Relaxed surfaces of Li5Mo8Be4Si12N32 (C2/m)

Miller indices refer to the conventional cell with roughly a = 9.9 Å, b = 5.7 Å, c = 20.1 Å, beta = 90.1°. A slab's termination, or an adsorbate's site, needn't be the most stable one. Unless it was free, the lattice is the bulk crystal's, which may come from another functional.

A (001) slab (8 Be, 10 Li, 16 Mo, 64 N and 24 Si atoms), relaxed in r2SCAN+rVV10:
122
Lattice="5.7617 0 0 0.0002 9.9795 0 0 0 34.9457" pbc="T T F"
Li 5.714 9.964 7.492
N 5.724 1.605 8.91
N 1.405 4.132 8.931
N 4.283 4.13 8.93
N 2.843 6.636 8.917
N 5.726 6.637 8.935
N 1.375 9.147 8.898
N 4.312 9.148 8.9
N 2.846 1.637 8.958
Si 2.844 8.291 9.445
Si 1.42 0.822 9.533
Si 4.268 0.822 9.545
Si 2.844 3.315 9.487
Si 5.726 3.311 9.46
Si 1.406 5.796 9.471
Si 4.283 5.797 9.459
Si 5.725 8.267 9.529
N 1.402 0.808 11.213
N 4.287 0.804 11.227
N 2.842 3.3 11.201
N 5.728 3.288 11.172
N 1.404 5.8 11.185
N 4.285 5.802 11.171
N 2.846 8.316 11.155
N 5.723 8.306 11.212
Mo 4.298 2.484 12.447
Mo 2.857 4.978 12.432
Mo 1.419 7.47 12.431
Mo 1.392 2.471 12.476
Mo 5.714 4.963 12.451
Mo 4.271 7.455 12.458
Mo 2.833 9.949 12.482
Mo 5.739 9.965 12.465
N 5.726 3.313 13.631
N 4.287 5.803 13.623
N 2.846 8.288 13.628
N 1.407 0.811 13.652
N 4.3 0.822 13.676
N 2.862 3.321 13.663
N 1.42 5.812 13.651
N 5.743 8.295 13.665
Si 4.342 0.844 15.448
Si 2.902 3.339 15.438
Si 1.461 5.833 15.428
Si 0.021 8.326 15.439
Be 1.414 0.816 15.499
Be 5.735 3.311 15.492
Be 4.295 5.806 15.483
Be 2.853 8.3 15.493
N 2.875 6.648 15.947
N 2.892 1.672 15.966
N 5.756 1.661 15.964
N 1.451 4.166 15.954
N 4.316 4.156 15.951
N 0.011 6.656 15.955
N 1.434 9.142 15.96
N 4.332 9.152 15.962
Li 1.44 2.495 17.473
Li 4.321 2.495 17.473
Li 0.003 4.994 17.467
Li 2.877 4.993 17.469
Li 1.441 7.485 17.473
Li 4.321 7.485 17.473
Li 0.004 9.976 17.477
Li 2.879 9.975 17.479
N 1.43 0.824 18.992
N 4.326 0.834 18.994
N 2.887 3.329 18.982
N 5.751 3.318 18.98
N 1.447 5.827 18.986
N 4.311 5.817 18.984
N 0.006 8.321 18.999
N 2.87 8.313 18.99
Be 1.467 4.174 19.447
Be 2.907 1.679 19.454
Si 5.74 1.651 19.508
Si 4.3 4.145 19.497
Si 2.86 6.643 19.507
Be 0.028 6.669 19.453
Si 1.42 9.136 19.518
Be 4.348 9.163 19.463
N 0.019 1.669 21.283
N 2.917 1.677 21.315
N 1.474 4.179 21.293
N 4.343 4.168 21.269
N 0.035 6.681 21.318
N 2.9 6.674 21.281
N 1.461 9.157 21.295
N 4.356 9.166 21.323
Mo 0.024 0.012 22.514
Mo 2.928 0.027 22.495
Mo 1.489 2.519 22.47
Mo 4.345 2.505 22.499
Mo 0.048 5.02 22.464
Mo 2.904 5.004 22.48
Mo 1.462 7.499 22.515
Mo 4.372 7.514 22.488
N 0.039 1.689 23.745
N 1.479 4.182 23.732
N 4.355 4.186 23.718
N 2.92 6.663 23.733
N 2.915 1.702 23.774
N 0.035 6.653 23.791
N 1.477 9.169 23.76
N 4.358 9.167 23.774
Si 1.461 4.167 25.413
Si 4.375 4.168 25.401
Si 2.918 6.702 25.416
Si 0.037 1.675 25.458
Si 2.917 1.679 25.486
Si 0.037 6.678 25.501
Si 1.475 9.173 25.475
Si 4.36 9.173 25.487
N 1.476 0.858 26.015
N 4.359 0.86 26.016
N 0.035 3.353 25.988
N 2.919 3.384 26.036
N 1.506 5.822 26.048
N 4.33 5.821 26.046
N 0.038 8.333 26.029
N 2.916 8.332 26.01
Li 2.929 5.005 27.454

A (001) slab (4 Be, 5 Li, 8 Mo, 32 N and 12 Si atoms), relaxed in r2SCAN+rVV10 with the first 32 atoms held:
61
Lattice="5.7617 0 0 -2.8809 4.9897 0 0 0 33.324" pbc="T T F"
Mo 1.465 2.481 12.438
Mo -1.388 2.467 12.467
Mo -2.855 4.975 12.453
Mo 0.051 4.958 12.467
N 4.356 0.811 13.639
N 0.038 3.305 13.626
N 1.464 0.822 13.665
N 2.901 3.311 13.665
Si 1.421 0.844 15.439
Si 2.861 3.337 15.439
Be 4.348 0.816 15.493
Be 0.028 3.31 15.496
N 0.007 1.66 15.956
N 2.871 1.669 15.963
N -1.449 4.163 15.958
N 1.447 4.154 15.956
Li 0 0 17.473
Li 2.881 0 17.473
Li -1.44 2.495 17.473
Li 1.44 2.495 17.473
N 1.434 0.836 18.99
N 4.33 0.826 18.988
N 0.009 3.321 18.983
N 2.874 3.33 18.99
Si 0.02 1.653 19.507
Be 2.853 1.68 19.45
Si 1.459 4.146 19.507
Be -1.468 4.174 19.453
N -0.02 1.679 21.281
N 2.843 1.685 21.32
N -1.476 4.178 21.307
N 1.417 4.168 21.281
Li -2.83 4.961 7.489
N 0.041 1.609 8.87
N 2.919 1.641 8.933
N -1.429 4.151 8.872
N 1.508 4.15 8.87
Si 0.039 3.304 9.438
Si 1.495 0.817 9.536
Si 4.345 0.818 9.524
Si 2.921 3.286 9.536
N 0.036 3.305 11.132
N 1.477 0.802 11.205
N 4.363 0.807 11.192
N 2.924 3.31 11.205
Mo 2.829 0.03 22.472
Mo 5.737 0.014 22.499
Mo 1.415 2.51 22.503
Mo 4.27 2.525 22.472
N -0.041 1.686 23.734
N -1.479 4.18 23.749
N 1.4 4.182 23.734
N 2.843 1.685 23.752
Si -0.04 1.686 25.471
Si 2.841 1.686 25.485
Si -1.48 4.181 25.483
Si 1.4 4.182 25.471
N 1.399 0.855 25.98
N 4.283 0.854 25.979
N -0.039 3.349 25.977
N 2.84 3.351 25.98

A (111) slab (12 Be, 15 Li, 24 Mo, 96 N and 36 Si atoms), relaxed in r2SCAN+rVV10 with the first 75 atoms held:
183
Lattice="5.7617 0 0 2.7787 20.9822 0 0 0 29.0771" pbc="T T F"
N 2.843 4.14 11.689
N 5.742 4.1 11.686
N 1.434 1.674 11.953
N 4.33 1.67 11.962
Si 5.699 12.771 12.101
Si 2.819 12.852 12.133
N 2.844 6.543 12.286
N 5.72 6.482 12.274
Li 0 0 12.399
Li 2.881 0 12.399
N 5.697 14.44 12.513
N 2.821 14.501 12.525
Si 5.722 8.131 12.666
Si 2.841 8.211 12.698
N 4.21 19.313 12.837
N 7.107 19.308 12.846
N 5.697 16.843 13.109
N 2.799 16.882 13.112
Si 2.759 18.611 13.514
Mo 2.83 4.866 13.573
Mo 5.735 4.876 13.593
N 1.378 8.512 13.641
N 4.304 8.512 13.643
N 2.817 11.914 13.601
N 5.701 11.86 13.615
Mo 4.272 15.516 13.644
Mo 7.124 15.491 13.623
Be 5.688 18.659 13.554
Be 1.413 1.726 13.668
Si 4.34 1.771 13.708
N 1.405 3.526 14.109
N 4.298 3.498 14.113
N 2.89 1.064 14.382
N 5.755 1.073 14.375
Si 4.248 12.244 14.535
Si 7.15 12.255 14.538
N 1.399 5.896 14.693
N 4.284 5.883 14.687
Li 5.711 9.891 14.821
Li 4.219 20.382 14.821
Li 7.1 20.382 14.821
N 4.261 13.885 14.949
N 7.137 13.898 14.955
Si 1.411 7.538 15.107
Si 4.271 7.526 15.104
N 2.769 18.717 15.26
N 5.667 18.708 15.267
N 4.254 16.256 15.533
N 7.123 16.283 15.529
Si 7.081 18.011 15.934
Mo 1.388 4.265 15.998
Mo 4.297 4.29 16.019
N 2.843 7.867 16.041
N 5.721 7.921 16.027
N 4.282 11.269 16.001
N 7.117 11.27 15.999
Mo 5.686 14.905 16.049
Be 4.246 18.056 15.974
Be 5.734 1.123 16.088
Si 2.901 1.171 16.128
Mo 2.83 14.915 16.069
N 2.861 2.9 16.53
N 5.724 2.939 16.533
N 1.449 0.469 16.805
N 4.315 0.473 16.796
Si 2.818 11.57 16.944
Si 5.7 11.651 16.976
N 2.839 5.281 17.117
N 5.725 5.342 17.129
Li 2.779 19.782 17.243
Li 5.66 19.782 17.243
N 2.816 13.239 17.356
N 5.702 13.3 17.368
Si 2.841 6.93 17.509
Si 5.722 7.011 17.541
Si 5.8 13.98 7.202
N 5.706 7.451 7.288
N 2.852 7.434 7.376
Si 2.876 9.191 7.558
N 5.695 15.617 7.712
N 2.887 15.761 7.736
Li 5.749 0.873 7.881
Li 2.913 1.031 7.906
Li 1.844 11.637 7.85
Si 5.721 8.953 7.989
N 4.231 20.628 8.236
N 7.087 20.649 8.223
N 5.733 18.111 8.277
N 2.745 18.108 8.422
Mo 4.231 16.502 8.549
N 1.412 9.601 8.669
N 4.287 9.582 8.688
Mo 7.131 16.985 8.69
Be 2.768 19.832 8.65
Si 5.677 19.819 8.701
Mo 2.938 6.317 8.751
Mo 5.657 6.294 8.755
N 2.787 12.966 8.841
N 5.726 13.093 8.787
N 1.408 4.867 9.005
N 4.312 4.804 9.063
Si 1.485 3.212 9.289
Be 4.3 3.194 9.267
N 2.899 2.375 9.438
N 5.772 2.399 9.562
Si 4.212 13.335 9.631
Si 7.184 13.429 9.695
N 1.409 7.176 9.884
N 4.281 7.202 9.945
Li 4.343 0.39 10.141
Li 1.466 0.528 10.122
N 4.24 15.074 10.1
N 7.149 15.12 10.117
Si 1.418 8.868 10.277
Si 4.277 8.91 10.294
N 2.796 19.935 10.508
N 5.65 19.869 10.477
N 4.236 17.424 10.661
N 7.119 17.451 10.695
Si 4.21 19.142 11.097
Be 7.108 19.171 11.149
Mo 1.416 5.52 11.163
Mo 4.277 5.5 11.163
N 5.733 9.122 11.221
N 2.841 9.156 11.225
N 4.255 12.513 11.211
N 7.142 12.526 11.224
Mo 2.798 16.089 11.218
Mo 5.698 16.092 11.229
Be 2.854 2.399 11.385
Si 5.783 2.383 11.366
N 4.248 18.133 17.722
N 7.124 18.093 17.679
N 2.821 15.613 18.004
N 5.694 15.642 17.989
Be 2.826 17.376 18.277
Si 5.671 17.39 18.276
Mo 5.722 3.74 18.424
N 1.412 7.263 18.407
N 4.27 7.255 18.408
N 2.825 10.682 18.407
N 5.702 10.716 18.397
Si 1.34 0.696 18.476
Be 4.331 0.65 18.51
Mo 2.858 3.757 18.478
Mo 4.245 14.233 18.506
Mo 7.154 14.243 18.509
N 4.245 2.323 19.039
N 1.426 2.364 18.965
N 8.509 20.955 19.192
Si 4.26 10.824 19.392
Si 7.149 10.81 19.379
N 5.418 20.932 19.387
N 1.363 4.768 19.636
N 4.353 4.765 19.646
Li 4.165 19.178 19.553
N 7.147 12.546 19.838
N 4.252 12.552 19.861
Si 1.456 6.502 20.02
Si 4.233 6.499 20.024
N 5.698 17.42 20.068
N 2.789 17.454 20.14
Li 7.34 19.108 20.081
Be 7.16 16.636 20.39
Si 4.211 16.679 20.385
N 7.14 14.983 20.533
N 4.257 14.992 20.567
N 5.724 7.152 20.721
Si 5.713 8.875 20.706
N 1.343 9.736 20.654
N 4.319 9.731 20.654
N 2.135 0.069 20.751
Mo 1.473 3.117 20.822
Mo 4.328 3.092 20.81
N 2.844 6.861 20.846
Si 0.204 0.242 20.907
Mo 2.786 13.582 20.88
Mo 5.73 13.58 20.872
Li 2.832 8.749 21.272
N 5.817 1.931 21.389
Be 6.248 20.754 21.604
N 7.658 20.286 21.724
N 2.905 3.321 21.999

A (112) slab (12 Be, 15 Li, 24 Mo, 96 N and 36 Si atoms), relaxed in r2SCAN+rVV10 with the first 63 atoms held:
183
Lattice="5.7617 0 0 -0.1023 22.7053 0 0 0 27.9823" pbc="T T F"
N 2.839 8.565 11.741
N -0.037 8.622 11.766
N 1.355 14.655 11.927
N 4.282 14.654 11.928
Be 4.294 3.621 12.088
Si 1.459 3.657 12.137
Si 2.841 10.093 12.476
Si -0.04 10.165 12.524
N 4.254 19.625 12.534
N 1.361 19.653 12.536
N 0.009 2.823 12.646
N 2.874 2.833 12.641
Li 1.44 1.103 12.719
Li 4.321 1.103 12.719
Mo 2.854 6.716 12.687
Mo 5.711 6.71 12.666
Mo -0.076 18.196 12.751
Mo 2.829 18.201 12.772
N -0.095 22.078 12.797
N 2.769 22.089 12.793
N 1.417 5.258 12.902
N 4.286 5.286 12.904
Si 2.818 14.747 12.914
Si -0.062 14.819 12.962
Si 1.319 21.254 13.301
Be 4.246 21.29 13.35
N 1.423 10.257 13.511
N 4.259 10.258 13.51
N -0.06 16.346 13.697
N 2.816 16.289 13.672
N 1.404 7.466 13.971
N 4.28 7.477 13.98
N 2.82 13.534 14.199
N 5.698 13.59 14.197
Be 2.853 2.516 14.324
Si 0.02 2.555 14.373
Si 1.39 8.982 14.729
Si 4.292 8.993 14.735
N -0.082 18.548 14.779
N 2.817 18.51 14.767
N 1.434 1.731 14.878
N 4.33 1.725 14.885
Mo 1.416 5.626 14.933
Mo 4.268 5.606 14.907
Li 0 0 14.957
Li 2.881 0 14.957
Li 2.83 11.353 14.957
Mo 1.391 17.1 15.007
Mo 4.244 17.08 14.981
N 1.329 20.981 15.028
N 4.226 20.975 15.036
N 2.843 4.196 15.146
N 5.742 4.158 15.135
Si 1.367 13.713 15.179
Si 4.269 13.723 15.185
Si 5.639 20.15 15.54
Be 2.807 20.189 15.589
N -0.038 9.116 15.717
N 2.84 9.171 15.715
N 1.38 15.228 15.934
N 4.256 15.239 15.943
N 2.844 6.416 16.241
N 5.72 6.359 16.217
N 2.825 10.492 6.999
N 1.359 20.882 7.353
N 1.366 16.629 7.549
N 4.249 16.809 7.503
Si -0.029 11.69 7.828
Li 1.382 3.03 7.973
N 0.01 5.06 8.097
Be 1.39 5.917 8.055
Si 4.352 5.88 8.062
Si 2.863 11.782 8.063
N 4.216 21.721 8.111
Li 4.42 3.129 8.218
N 2.858 5.115 8.219
N 4.282 7.583 8.219
Mo 2.828 9.054 8.239
N 1.412 7.59 8.276
Mo -0.006 9.041 8.279
Li 1.254 14.725 8.334
Si 2.81 16.942 8.285
Si -0.075 16.971 8.281
Mo 2.815 20.429 8.375
Mo 5.66 20.473 8.414
N 0.009 1.58 8.456
N 2.897 1.596 8.455
Si 4.34 0.745 8.809
N 1.414 12.332 8.834
N 4.306 12.278 8.839
Be 1.449 1.03 9.024
N 2.841 18.572 9.132
N 5.675 18.576 9.135
N 1.418 9.739 9.56
N 4.287 9.71 9.553
N -0.049 15.789 9.728
N 2.796 15.776 9.736
Be 5.731 4.718 9.949
Si 2.881 4.722 9.957
Si 1.408 11.323 10.296
Si 4.296 11.293 10.29
N -0.031 20.777 10.288
N 2.769 20.773 10.297
N 1.426 3.94 10.422
N 4.308 3.922 10.386
Mo 1.397 7.841 10.427
Mo 4.295 7.838 10.441
Li 2.95 2.194 10.546
Li 5.716 2.174 10.516
Mo 1.363 19.268 10.486
Mo 4.262 19.28 10.539
N 4.313 0.436 10.562
N 1.453 0.492 10.604
N 2.848 6.371 10.643
N 5.725 6.396 10.627
Si 4.257 15.854 10.637
Si 1.373 15.911 10.69
Be -0.076 22.4 11.138
Si 2.756 22.372 11.083
N -0.031 11.38 11.258
N 2.852 11.359 11.263
N 4.257 17.419 11.449
N 1.377 17.457 11.476
N 1.402 12.425 16.402
N 4.227 12.424 16.402
Be 1.421 1.445 16.558
Si 4.334 1.492 16.613
Si -0.028 7.916 17.019
Si 2.826 7.96 17.043
N 1.381 17.423 17.049
N 4.246 17.447 17.03
N 2.889 0.651 17.06
N 5.75 0.659 17.084
Mo 2.827 4.523 17.139
Li 1.389 21.634 17.124
Li 4.149 21.626 17.096
Mo -0.014 4.533 17.195
Mo -0.05 15.991 17.244
Mo 2.796 15.988 17.241
N 2.785 19.886 17.28
N 5.667 19.874 17.258
N 4.317 3.084 17.43
Si 5.691 12.474 17.356
Si 2.819 12.575 17.433
N 1.39 3.107 17.469
Be 1.366 19.109 17.747
Si 4.209 19.088 17.723
N 4.287 8.036 17.918
N 1.391 8.019 17.969
N 2.808 14.123 18.149
N 5.687 14.062 18.067
N 4.313 5.27 18.428
N 1.385 5.287 18.506
Be 5.758 0.074 18.65
Si 2.852 0.351 18.802
N 2.811 11.516 18.831
N 5.69 11.484 18.802
N 1.334 22.189 19.17
N 4.199 22.206 19.167
Si 4.284 6.876 19.269
Si 1.393 6.872 19.416
Mo 1.278 14.735 19.435
Mo 4.341 14.717 19.424
Li 2.693 20.664 19.43
N 2.812 1.993 19.472
Mo 1.538 3.403 19.516
Mo 4.208 3.487 19.548
N 2.797 16.195 19.485
N -0.073 16.257 19.453
N 4.222 18.695 19.455
Be -0.066 17.904 19.646
Si 2.738 17.9 19.629
N 1.328 18.748 19.567
Li -0.022 20.724 19.604
Si 1.359 11.969 19.653
Si 4.259 11.8 19.832
N 2.881 7.038 20.185
N 5.673 6.982 20.211
N -0.006 3.057 20.465
N 2.936 4.325 20.525
N 1.338 13.295 20.645
N 4.264 13.334 20.609
Li 4.243 6.891 21.61

A (311) slab (16 Be, 20 Li, 32 Mo, 128 N and 48 Si atoms), relaxed in r2SCAN+rVV10 with the first 90 atoms held:
244
Lattice="9.9795 0 0 4.9307 20.583 0 0 0 25.9818" pbc="T T F"
Mo 7.454 15.414 10.893
N 8.298 6.201 11.006
N 3.305 6.262 11.02
N 4.109 16.603 11.037
N 9.109 16.576 11.045
Si 8.282 7.878 11.254
Si 3.304 7.963 11.267
N 6.631 8.428 11.336
N 11.594 8.477 11.34
Be 9.105 18.411 11.306
Si 14.066 18.365 11.252
N 5.757 18.876 11.337
N 10.757 18.872 11.352
Li 9.95 10.083 11.566
Li 7.426 20.374 11.566
Li 12.415 20.374 11.566
N 4.163 1.289 11.794
N 9.143 1.294 11.779
Be 0.816 1.754 11.826
N 3.29 11.738 11.795
N 8.306 11.689 11.791
Si 5.834 1.801 11.879
Si 6.617 12.203 11.864
Si 11.618 12.288 11.877
N 5.812 3.563 12.094
N 10.791 3.59 12.086
N 6.616 13.904 12.111
N 11.602 13.965 12.125
Mo 2.467 4.752 12.239
Mo 7.47 4.777 12.271
Mo 4.963 15.205 12.316
Mo 9.936 15.194 12.289
N 5.794 5.991 12.437
N 10.787 6.006 12.434
N 6.616 16.354 12.471
N 11.599 16.395 12.459
Si 5.804 7.67 12.669
Si 10.794 7.679 12.691
N 9.136 8.271 12.744
Be 6.61 18.205 12.732
Si 11.573 18.156 12.676
N 4.148 8.264 12.79
N 8.261 18.663 12.778
N 13.242 18.673 12.763
Li 4.931 20.166 12.991
Li 9.921 20.166 12.991
N 1.669 1.075 13.219
N 6.649 1.085 13.204
Be 8.3 1.543 13.249
N 5.774 11.477 13.237
N 10.762 11.484 13.192
Si 3.337 1.592 13.306
Si 4.116 12.069 13.29
Si 9.106 12.078 13.313
N 3.311 3.353 13.523
N 8.294 3.394 13.511
N 4.123 13.742 13.548
N 9.116 13.757 13.545
Mo 9.948 4.543 13.666
Mo 4.975 4.554 13.692
Mo 7.44 14.971 13.711
Mo 12.443 14.996 13.743
N 3.308 5.783 13.857
N 8.295 5.844 13.87
N 4.12 16.158 13.895
N 9.099 16.185 13.887
Si 3.292 7.46 14.104
Si 8.293 7.545 14.117
Si 9.077 17.947 14.102
N 11.621 8.01 14.187
N 6.604 8.059 14.191
Be 14.094 17.994 14.156
N 5.767 18.455 14.203
N 10.747 18.459 14.188
Li 4.96 9.665 14.416
Li 7.426 19.957 14.416
Li 12.415 19.957 14.416
N 4.154 0.876 14.629
N 9.153 0.872 14.645
N 3.316 11.271 14.641
N 8.279 11.32 14.645
Be 5.806 1.337 14.676
Si 0.844 1.383 14.73
Si 11.607 11.785 14.715
Si 6.629 11.87 14.728
N 0.822 3.145 14.945
N 5.801 3.172 14.937
N 6.612 13.547 14.976
N 11.605 13.486 14.962
Mo 7.457 4.334 15.089
Li 0.462 0.292 7.422
Li 5.746 0.312 7.491
Li 6.032 10.391 7.542
N 10.721 12.295 7.544
N 1.719 1.838 7.621
N 5.729 12.3 7.588
N 3.959 14.637 7.594
N 6.774 1.895 7.651
N 8.877 14.564 7.692
N 3.49 4.11 7.782
N 8.473 4.134 7.771
Si 4.268 13.036 7.844
Si 9.268 12.959 7.822
Be 8.173 2.501 7.933
N 8.512 6.727 7.914
Si 3.228 2.441 7.968
Mo 4.99 5.298 8.043
Mo 9.825 5.275 7.984
N 3.531 6.651 8.001
Mo 7.443 15.835 8.078
Mo 12.57 16.025 8.091
N 8.954 17.031 8.179
N 13.968 17.114 8.219
N 6.679 8.894 8.512
N 11.662 8.863 8.504
N 5.745 19.346 8.544
N 10.72 19.308 8.514
Si 3.14 8.147 8.595
Si 8.168 8.191 8.588
Be 14.245 18.722 8.735
Si 9.314 18.564 8.783
Li 2.503 0.204 8.918
N 4.244 1.593 8.941
Si 11.574 12.636 8.933
N 9.195 1.732 8.976
Be 5.86 2.18 9.015
N 8.25 12.138 8.968
N 3.275 12.172 8.956
Si 6.599 12.672 8.992
Si 0.862 2.222 9.076
N 5.85 3.996 9.239
N 10.867 4.003 9.198
N 11.55 14.39 9.2
Mo 7.472 5.212 9.331
N 6.583 14.392 9.255
Mo 2.541 5.208 9.367
Mo 4.946 15.613 9.371
Mo 9.894 15.607 9.419
N 5.849 6.438 9.548
N 10.846 6.399 9.527
N 11.533 16.806 9.547
N 6.576 16.818 9.63
Si 10.833 8.128 9.74
Si 5.816 8.178 9.785
Si 6.544 18.581 9.816
Be 11.646 18.7 9.84
N 9.157 8.644 9.944
N 4.157 8.658 9.914
N 8.203 19.104 9.934
N 13.269 19.094 9.955
Li 5.142 0.049 10.086
Li 9.895 0.012 10.146
N 1.681 1.507 10.388
N 6.66 1.513 10.402
N 5.785 11.944 10.382
N 10.771 11.932 10.405
Si 9.111 12.454 10.449
Be 3.313 1.983 10.487
Si 8.317 1.998 10.476
Si 4.12 12.442 10.456
N 3.316 3.815 10.622
N 8.308 3.781 10.644
N 4.107 14.175 10.667
N 9.101 14.157 10.681
Mo 4.991 4.988 10.815
Mo 9.984 4.983 10.829
Mo 12.412 15.391 10.843
Mo 2.498 4.357 15.137
Mo 4.928 14.766 15.153
Mo 9.922 14.759 15.166
N 5.808 5.588 15.303
N 10.802 5.574 15.315
N 6.604 15.959 15.329
N 11.603 15.928 15.355
Si 5.8 7.29 15.534
Si 10.79 7.307 15.526
Si 6.581 17.72 15.479
Be 11.619 17.84 15.535
N 4.141 7.816 15.576
N 9.123 7.799 15.602
N 13.256 18.212 15.593
N 8.232 18.256 15.581
Li 4.941 19.732 15.838
Li 9.942 19.689 15.836
N 6.676 0.655 16.007
N 5.753 11.121 16.045
N 1.654 0.643 16.051
Be 3.294 1.12 16.1
N 10.75 11.09 16.067
Si 8.327 1.142 16.165
Si 4.076 11.635 16.245
Si 9.093 11.574 16.198
N 8.326 2.927 16.33
N 3.371 2.937 16.436
N 9.065 13.314 16.433
N 4.067 13.365 16.468
Mo 5.016 4.126 16.561
Mo 9.959 4.136 16.609
Mo 12.373 14.559 16.609
N 8.322 5.344 16.74
Mo 7.444 14.538 16.651
N 9.061 15.756 16.734
N 3.36 5.357 16.773
N 4.06 15.772 16.784
Si 14.071 17.585 16.949
Si 3.338 7.111 17.046
Si 8.31 7.066 16.993
N 6.658 7.596 17.019
N 11.638 7.584 17.022
Be 9.05 17.542 16.973
N 5.759 18.043 16.987
N 10.649 18.118 17.026
Si 5.586 1.123 17.191
Li 7.47 19.68 17.184
Be 0.652 1.103 17.257
N 4.179 0.348 17.432
Si 6.742 11.594 17.395
Si 11.767 11.602 17.386
N 9.172 0.529 17.473
N 3.247 10.892 17.476
N 8.223 10.875 17.476
N 0.948 2.675 17.776
N 5.941 2.666 17.797
Mo 2.351 3.761 17.899
Mo 7.456 3.866 17.893
Mo 9.93 14.459 17.934
N 11.379 13.102 17.971
Mo 5.099 14.531 18.003
Si 11.715 17.325 17.98
Si 10.644 6.733 18.14
N 6.405 13.06 18.075
Be 6.773 17.306 18.075
Si 5.64 6.758 18.155
N 11.428 15.649 18.172
N 6.461 15.654 18.206
N 6.021 5.15 18.283
N 8.156 17.967 18.313
N 10.958 5.134 18.39
N 4.192 7.432 18.438
N 9.179 7.458 18.393
Li 8.831 9.357 18.439
N 13.224 17.835 18.426
Li 9.532 19.291 18.434
Li 13.627 19.719 18.604
